Relaxed structures: LuAlB2O6

In LuAlB2O6, every Al atom was replaced by Sc or In. Each began in the structure of LuAlB2O6, and the atoms and the lattice relaxed within its symmetry.

LuAlB2O6 (R-3), relaxed in TM (VASP):
{"group": "R-3", "cell": {"a": 4.684, "c": 15.003}, "sites": [["Al", "3b", 0, 0, 0.5], ["B", "6c", 0, 0, 0.2387], ["Lu", "3a", 0, 0, 0], ["O", "18f", 0.0214, 0.3915, 0.9084]]}

LuScB2O6 (R-3), relaxed in TM (VASP):
{"group": "R-3", "cell": {"a": 4.864, "c": 15.686}, "sites": [["B", "6c", 0, 0, 0.2466], ["Lu", "3a", 0, 0, 0], ["O", "18f", 0.0133, 0.722, 0.2476], ["Sc", "3b", 0, 0, 0.5]]}

LuInB2O6 (R-3), relaxed in TM (VASP):
{"group": "R-3", "cell": {"a": 4.905, "c": 15.822}, "sites": [["B", "6c", 0, 0, 0.2465], ["In", "3b", 0, 0, 0.5], ["Lu", "3a", 0, 0, 0], ["O", "18f", 0.0031, 0.284, 0.2481]]}

LuScB2O6 (R-3), held on the lattice of LuAlB2O6, relaxed in r2SCAN (our DFT code):
{"group": "R-3", "cell": {"a": 4.672, "c": 15.041}, "sites": [["B", "6c", 0, 0, 0.2466], ["Lu", "3a", 0, 0, 0], ["O", "18f", 0.0138, 0.7176, 0.2477], ["Sc", "3b", 0, 0, 0.5]]}

LuScB2O6 (R-3), held on the lattice of LuAlB2O6, relaxed in PBEsol (our DFT code):
{"group": "R-3", "cell": {"a": 4.676, "c": 14.998}, "sites": [["B", "6c", 0, 0, 0.2465], ["Lu", "3a", 0, 0, 0], ["O", "18f", 0.0139, 0.2972, 0.2477], ["Sc", "3b", 0, 0, 0.5]]}

LuScB2O6 (R-3), held on the lattice of LuAlB2O6, relaxed in TM (VASP):
{"group": "R-3", "cell": {"a": 4.684, "c": 15.003}, "sites": [["B", "6c", 0, 0, 0.2468], ["Lu", "3a", 0, 0, 0], ["O", "18f", 0.0138, 0.7172, 0.2479], ["Sc", "3b", 0, 0, 0.5]]}
